MgIr2O6 (P42/mnm)

The starting structure is a guess, made by putting other elements into another crystal's structure, and relaxing or resizing it with learned potentials.

Method
r2SCAN: meta-GGA DFT (VASP), gave the structure
MACE-MPA-0: machine-learned potential, relaxed for itself
N12: plane-wave DFT (VASP), relaxed for itself

Computing times, on virtual CPUs of a shared Intel Xeon server
Method | k-points | One run
r2SCAN (VASP) | 7×7×3 | not given
r2SCAN (GPAW) | 7×7×3 | 15 min on 8 CPUs
N12 (VASP) | 7×7×3 | not given
LAK (VASP) | 7×7×3 | not given
MACE-MPA-0 | n/a | under 1 s on 1 CPU
One run is the wall time to compute the 18-atom cell from scratch, at fixed geometry with those k-points, plus any analysis of its bands, orbitals and charges, which differs between methods.

N12 is a nonseparable gradient functional of the Minnesota family, fitted to molecules and solids. The density of states is a broadened average over interpolated bands, and can be 20% or more from the value at the Fermi level itself.

Properties
Method | Formation energy (eV/atom) | Volume per atom (Å³) | Bulk modulus (GPa) | Density of states within 0.4 eV of E_F (states/eV per atom)
r2SCAN | −1.350 | 10.63 | n/a | 0.49
MACE-MPA-0 | −1.327 | 10.88 | 186 | n/a
N12 | −1.157 | 10.40 | n/a | 0.52

It has no band gap in r2SCAN, and the states at the Fermi level are mainly Ir d and O p.

Stability
At 0 K, MACE-MPA-0 finds no imaginary vibration in a supercell of 72 atoms.

Structure
{"space_group": "P42/mnm (No. 136)", "abc_angstrom": [4.532, 4.532, 9.318], "angles": [90, 90, 90], "sites": [["O", "4f", 0.3126, 0.3126, 0], ["O", "8j", 0.3012, 0.3012, 0.3313], ["Mg", "2a", 0, 0, 0], ["Ir", "4e", 0, 0, 0.3314]]}